Relaxed structures from a DFT study of RhHF5 adsorbed on Rh(111)

They can include metastable forms and reference structures, such as a clean host or a free molecule. Learned potentials proposed many of the starting structures, and made any amorphous part.

A slab (F5HRh65), relaxed in rev-vdW-DF2 with the first 32 atoms held:
71
Lattice="10.7803 0 0 -5.3901 9.336 0 0 0 25" pbc="T T F"
Rh 0 1.556 6
Rh 2.695 1.556 6
Rh 5.39 1.556 6
Rh 8.085 1.556 6
Rh -1.347 3.89 6
Rh 1.347 3.89 6
Rh 4.043 3.89 6
Rh 6.738 3.89 6
Rh -2.695 6.224 6
Rh 0 6.224 6
Rh 2.695 6.224 6
Rh 5.39 6.224 6
Rh -4.043 8.558 6
Rh -1.348 8.558 6
Rh 1.348 8.558 6
Rh 4.043 8.558 6
Rh 1.347 0.778 8.2
Rh 4.043 0.778 8.2
Rh 6.738 0.778 8.2
Rh 9.433 0.778 8.2
Rh 0 3.112 8.2
Rh 2.695 3.112 8.2
Rh 5.39 3.112 8.2
Rh 8.085 3.112 8.2
Rh -1.347 5.446 8.2
Rh 1.347 5.446 8.2
Rh 4.043 5.446 8.2
Rh 6.738 5.446 8.2
Rh -2.695 7.78 8.2
Rh 0 7.78 8.2
Rh 2.695 7.78 8.2
Rh 5.39 7.78 8.2
Rh -1.345 2.34 10.347
Rh 6.735 2.336 10.345
Rh 2.692 9.331 10.347
Rh 2.687 0.001 10.387
Rh 5.384 0.002 10.354
Rh 1.345 2.341 10.356
Rh 4.033 2.337 10.356
Rh -0.012 4.697 10.386
Rh 2.683 4.675 10.357
Rh 5.382 4.675 10.356
Rh 8.08 4.673 10.354
Rh -4.047 7.009 10.387
Rh -1.379 7.02 10.435
Rh 1.317 6.998 10.386
Rh 4.036 7 10.356
Rh -5.38 9.33 10.385
Rh -0.017 1.578 12.522
Rh 2.68 1.611 12.519
Rh 5.408 1.597 12.504
Rh 8.082 1.558 12.512
Rh -1.34 3.845 12.511
Rh 1.346 3.888 12.524
Rh 4.026 3.9 12.522
Rh 6.711 3.854 12.504
Rh 2.696 6.226 12.524
Rh 5.335 6.21 12.519
Rh 1.39 8.574 12.511
Rh 4.015 8.562 12.522
Rh -2.735 6.08 12.584
Rh 0.031 6.206 12.613
Rh -4.16 8.625 12.632
Rh -1.242 8.664 12.585
H -2.669 7.765 13.052
F -3.016 5.673 14.69
F -0.31 6.402 14.692
F -1.03 9.109 14.691
Rh -2.047 7.405 14.839
F -3.801 8.418 14.79
F -2.007 7.381 16.733

A slab (F5HRh65), relaxed in rev-vdW-DF2 with the first 32 atoms held:
71
Lattice="10.7803 0 0 -5.3901 9.336 0 0 0 25" pbc="T T F"
Rh 0 1.556 6
Rh 2.695 1.556 6
Rh 5.39 1.556 6
Rh 8.085 1.556 6
Rh -1.347 3.89 6
Rh 1.347 3.89 6
Rh 4.043 3.89 6
Rh 6.738 3.89 6
Rh -2.695 6.224 6
Rh 0 6.224 6
Rh 2.695 6.224 6
Rh 5.39 6.224 6
Rh -4.043 8.558 6
Rh -1.348 8.558 6
Rh 1.348 8.558 6
Rh 4.043 8.558 6
Rh 1.347 0.778 8.2
Rh 4.043 0.778 8.2
Rh 6.738 0.778 8.2
Rh 9.433 0.778 8.2
Rh 0 3.112 8.2
Rh 2.695 3.112 8.2
Rh 5.39 3.112 8.2
Rh 8.085 3.112 8.2
Rh -1.347 5.446 8.2
Rh 1.347 5.446 8.2
Rh 4.043 5.446 8.2
Rh 6.738 5.446 8.2
Rh -2.695 7.78 8.2
Rh 0 7.78 8.2
Rh 2.695 7.78 8.2
Rh 5.39 7.78 8.2
Rh 5.387 0.002 10.345
Rh 8.088 0.006 10.347
Rh 1.344 6.997 10.347
Rh -0.002 0.007 10.356
Rh 2.685 0.003 10.356
Rh 1.336 2.341 10.357
Rh 4.035 2.341 10.356
Rh 6.733 2.339 10.354
Rh -1.359 2.363 10.386
Rh -0.03 4.664 10.386
Rh 2.688 4.667 10.356
Rh 5.386 4.675 10.387
Rh 8.054 4.686 10.435
Rh -1.354 7.004 10.354
Rh 4.053 6.996 10.385
Rh 6.729 7.002 10.387
Rh 5.364 1.52 12.505
Rh 8.092 1.512 12.511
Rh -0.001 1.555 12.524
Rh 2.679 1.566 12.522
Rh 1.348 3.892 12.524
Rh 3.987 3.876 12.519
Rh 0.042 6.24 12.511
Rh 2.668 6.228 12.522
Rh -4.058 8.613 12.519
Rh -1.329 8.599 12.505
Rh 1.345 8.56 12.512
Rh 4.026 8.58 12.522
Rh 6.698 3.747 12.584
Rh -1.317 3.873 12.613
Rh -2.59 6.33 12.584
Rh 5.274 6.291 12.633
H 6.767 5.429 13.063
F 6.413 3.343 14.691
F -1.661 4.07 14.691
F -2.379 6.778 14.69
Rh 7.382 5.075 14.842
F 5.63 6.088 14.794
F 7.425 5.051 16.735
